Relaxed crystal structures

YFe2Al (R-3m), relaxed in r2SCAN:
{"group": "R-3m", "cell": {"a": 5.232, "c": 25.059}, "sites": [["Y", "3a", 0, 0, 0], ["Y", "6c", 0, 0, 0.1411], ["Al", "3b", 0, 0, 0.5], ["Al", "6c", 0, 0, 0.3331], ["Fe", "18h", 0.5017, 0.4983, 0.0822]]}

Fe5GaAl4 (Pmmm), relaxed in r2SCAN:
{"group": "Pmmm", "cell": {"a": 2.736, "b": 3.369, "c": 13.659}, "sites": [["Fe", "1a", 0, 0, 0], ["Fe", "2q", 0, 0, 0.2001], ["Fe", "2q", 0, 0, 0.4005], ["Ga", "1h", 0.5, 0.5, 0.5], ["Al", "2t", 0.5, 0.5, 0.0999], ["Al", "2t", 0.5, 0.5, 0.2997]]}
